Relaxed surfaces of ScPd2Al (I4/mmm)

Miller indices refer to the conventional cell with roughly a = 4.5 Å, c = 12.7 Å. A slab's termination, or an adsorbate's site, needn't be the most stable one. Unless it was free, the lattice is the bulk crystal's, which may come from another functional.

A (112) slab (6 Al, 12 Pd and 6 Sc atoms), relaxed in RPBE with the first 12 atoms held:
24
Lattice="6.3967 0 0 0 7.2781 0 0 0 22.8278" pbc="T T F"
Sc 0 2.945 9.578
Al 3.198 3.055 9.632
Pd 1.599 0.828 10.323
Pd 4.797 0.828 10.323
Al 3.198 5.88 11.014
Sc 0 5.989 11.068
Pd 1.599 3.764 11.759
Pd 4.797 3.764 11.759
Sc 3.198 1.539 12.451
Al 0 1.649 12.505
Pd 1.599 6.701 13.196
Pd 4.797 6.701 13.196
Pd 1.613 2.164 7.64
Pd 4.784 2.164 7.64
Sc 3.198 0.068 8.151
Al 0 0.072 8.256
Pd 1.607 5.217 8.995
Pd 4.789 5.217 8.995
Al 0 4.425 13.831
Sc 3.198 4.63 14.156
Pd 1.545 2.326 14.489
Pd 4.851 2.326 14.489
Al 3.198 0.424 15.17
Sc 0 0.104 15.273

A (112) slab (6 Al, 12 Pd and 6 Sc atoms), relaxed in RPBE with the first 14 atoms held:
24
Lattice="6.3967 0 0 0 7.2781 0 0 0 22.8278" pbc="T T F"
Sc 0 0.104 6.305
Al 3.198 0.424 6.408
Pd 1.545 2.326 7.089
Pd 4.851 2.326 7.089
Sc 3.198 4.63 7.422
Al 0 4.425 7.746
Pd 1.599 6.701 8.382
Pd 4.797 6.701 8.382
Sc 3.198 1.539 9.127
Al 0 1.649 9.073
Pd 1.599 3.764 9.818
Pd 4.797 3.764 9.818
Sc 0 5.989 10.51
Al 3.198 5.88 10.564
Pd 1.657 0.81 11.23
Pd 4.74 0.81 11.23
Sc 0 2.956 11.999
Al 3.198 3.097 12.062
Pd 1.601 5.231 12.587
Pd 4.795 5.231 12.587
Al 0 0.083 13.301
Sc 3.198 0.088 13.442
Pd 1.572 2.154 13.964
Pd 4.825 2.154 13.964

A (112) slab with H added as an adsorbate (6 Al, 1 H, 12 Pd and 6 Sc atoms), relaxed in RPBE with the first 14 atoms held:
25
Lattice="6.3967 0 0 0 7.2781 0 0 0 22.8278" pbc="T T F"
Pd 1.613 2.164 6.39
Pd 4.784 2.164 6.39
Sc 3.198 0.068 6.901
Al 0 0.072 7.006
Pd 1.607 5.217 7.745
Pd 4.789 5.217 7.745
Sc 0 2.945 8.328
Al 3.198 3.055 8.382
Pd 1.599 0.828 9.073
Pd 4.797 0.828 9.073
Al 3.198 5.88 9.764
Sc 0 5.989 9.818
Pd 1.599 3.764 10.509
Pd 4.797 3.764 10.509
Sc 3.242 1.521 11.215
Al 0.022 1.602 11.186
Pd 1.643 6.617 11.95
Pd 4.928 6.666 12.255
Al 0.003 4.436 12.594
Sc 3.243 4.554 12.839
Pd 4.935 2.273 13.249
Pd 1.531 2.392 13.152
Al 3.186 0.485 13.927
Sc 0.306 0.163 14.174
H 2.147 7.157 15.199

A (112) slab with H added as an adsorbate (6 Al, 1 H, 12 Pd and 6 Sc atoms), relaxed in RPBE with the first 14 atoms held:
25
Lattice="6.3967 0 0 0 7.2781 0 0 0 22.8278" pbc="T T F"
Pd 1.613 2.164 6.39
Pd 4.784 2.164 6.39
Sc 3.198 0.068 6.901
Al 0 0.072 7.006
Pd 1.607 5.217 7.745
Pd 4.789 5.217 7.745
Sc 0 2.945 8.328
Al 3.198 3.055 8.382
Pd 1.599 0.828 9.073
Pd 4.797 0.828 9.073
Al 3.198 5.88 9.764
Sc 0 5.989 9.818
Pd 1.599 3.764 10.509
Pd 4.797 3.764 10.509
Sc 3.133 1.587 11.223
Al 6.372 1.566 11.193
Pd 4.678 6.698 11.749
Pd 1.673 6.397 12.062
Al 0.055 4.286 12.607
Pd 4.862 2.141 13.199
Sc 3.458 4.579 13.168
Pd 1.473 2.13 13.255
Al 3.158 0.275 13.924
Sc 6.196 7.019 13.947
H 5.496 5.029 14.039

A (112) slab with H added as an adsorbate (6 Al, 1 H, 12 Pd and 6 Sc atoms), relaxed in RPBE with the first 14 atoms held:
25
Lattice="6.3967 0 0 0 7.2781 0 0 0 22.8278" pbc="T T F"
Pd 1.613 2.164 6.39
Pd 4.784 2.164 6.39
Sc 3.198 0.068 6.901
Al 0 0.072 7.006
Pd 1.607 5.217 7.745
Pd 4.789 5.217 7.745
Sc 0 2.945 8.328
Al 3.198 3.055 8.382
Pd 1.599 0.828 9.073
Pd 4.797 0.828 9.073
Al 3.198 5.88 9.764
Sc 0 5.989 9.818
Pd 1.599 3.764 10.509
Pd 4.797 3.764 10.509
Sc 3.198 1.528 11.18
Al 0 1.585 11.191
Pd 1.562 6.596 12.083
Pd 4.835 6.596 12.083
Al 0 4.388 12.567
Sc 3.198 4.532 12.899
Pd 1.509 2.283 13.188
Pd 4.888 2.283 13.188
Al 3.198 0.455 13.84
Sc 0 0.108 14.301
H 0 6.701 16.004

A (112) slab (6 Al, 12 Pd and 6 Sc atoms), relaxed in RPBE with the first 14 atoms held:
24
Lattice="6.3967 0 0 0 7.2781 0 0 0 22.8278" pbc="T T F"
Pd 1.613 2.164 6.39
Pd 4.784 2.164 6.39
Sc 3.198 0.068 6.901
Al 0 0.072 7.006
Pd 1.607 5.217 7.745
Pd 4.789 5.217 7.745
Sc 0 2.945 8.328
Al 3.198 3.055 8.382
Pd 1.599 0.828 9.073
Pd 4.797 0.828 9.073
Al 3.198 5.88 9.764
Sc 0 5.989 9.818
Pd 1.599 3.764 10.509
Pd 4.797 3.764 10.509
Sc 3.197 1.55 11.201
Al -0.001 1.608 11.185
Pd 1.613 6.593 11.996
Pd 4.788 6.596 11.997
Al 6.396 4.375 12.588
Sc 3.196 4.546 12.962
Pd 1.514 2.26 13.215
Pd 4.88 2.264 13.216
Al 3.196 0.38 13.913
Sc 6.391 0.052 14.035

A (112) slab with CO added as an adsorbate (6 Al, 1 C, 1 O, 12 Pd and 6 Sc atoms), relaxed in RPBE with the first 14 atoms held:
26
Lattice="6.3967 0 0 0 7.2781 0 0 0 22.8278" pbc="T T F"
Pd 1.613 2.164 6.39
Pd 4.784 2.164 6.39
Sc 3.198 0.068 6.901
Al 0 0.072 7.006
Pd 1.607 5.217 7.745
Pd 4.789 5.217 7.745
Sc 0 2.945 8.328
Al 3.198 3.055 8.382
Pd 1.599 0.828 9.073
Pd 4.797 0.828 9.073
Al 3.198 5.88 9.764
Sc 0 5.989 9.818
Pd 1.599 3.764 10.509
Pd 4.797 3.764 10.509
Sc 3.199 1.546 11.198
Al 6.389 1.537 11.15
Pd 1.712 6.486 11.927
Pd 4.799 6.587 12.075
Al 6.356 4.401 12.552
Pd 1.416 2.291 13.106
Pd 4.926 2.173 13.207
Sc 3.211 4.472 13.204
Al 3.088 0.51 13.919
Sc 0.236 7.212 14.173
C 1.942 6.089 14.712
O 2.781 5.172 15.074

A (112) slab with CO added as an adsorbate (6 Al, 1 C, 1 O, 12 Pd and 6 Sc atoms), relaxed in RPBE with the first 14 atoms held:
26
Lattice="6.3967 0 0 0 7.2781 0 0 0 22.8278" pbc="T T F"
Pd 1.613 2.164 6.39
Pd 4.784 2.164 6.39
Sc 3.198 0.068 6.901
Al 0 0.072 7.006
Pd 1.607 5.217 7.745
Pd 4.789 5.217 7.745
Sc 0 2.945 8.328
Al 3.198 3.055 8.382
Pd 1.599 0.828 9.073
Pd 4.797 0.828 9.073
Al 3.198 5.88 9.764
Sc 0 5.989 9.818
Pd 1.599 3.764 10.509
Pd 4.797 3.764 10.509
Sc 3.197 1.553 11.204
Al 6.391 1.571 11.201
Pd 4.805 6.54 11.965
Pd 1.553 6.598 11.99
Al 0.002 4.327 12.538
Pd 1.52 2.221 13.201
Pd 4.858 2.25 13.239
Sc 3.144 4.608 13.247
Al 3.232 0.306 13.868
Sc 6.395 0.035 14.142
C 1.984 5.855 14.571
O 1.118 6.239 15.455

A (112) slab with CO added as an adsorbate (6 Al, 1 C, 1 O, 12 Pd and 6 Sc atoms), relaxed in RPBE with the first 14 atoms held:
26
Lattice="6.3967 0 0 0 7.2781 0 0 0 22.8278" pbc="T T F"
Sc 0 0.104 6.305
Al 3.198 0.424 6.408
Pd 1.545 2.326 7.089
Pd 4.851 2.326 7.089
Sc 3.198 4.63 7.422
Al 0 4.425 7.746
Pd 1.599 6.701 8.382
Pd 4.797 6.701 8.382
Sc 3.198 1.539 9.127
Al 0 1.649 9.073
Pd 1.599 3.764 9.818
Pd 4.797 3.764 9.818
Sc 0 5.989 10.51
Al 3.198 5.88 10.564
Pd 4.728 0.796 11.234
Pd 1.696 0.801 11.344
Sc 0.016 2.928 11.997
Al 3.183 3.08 12.034
Pd 1.597 5.188 12.569
Pd 4.82 5.169 12.582
Al 6.391 0.024 13.283
Sc 3.262 7.213 13.5
Pd 4.809 2.096 13.909
Pd 1.672 1.979 14.094
C 2.053 1.964 16.01
O 2.128 2.062 17.16
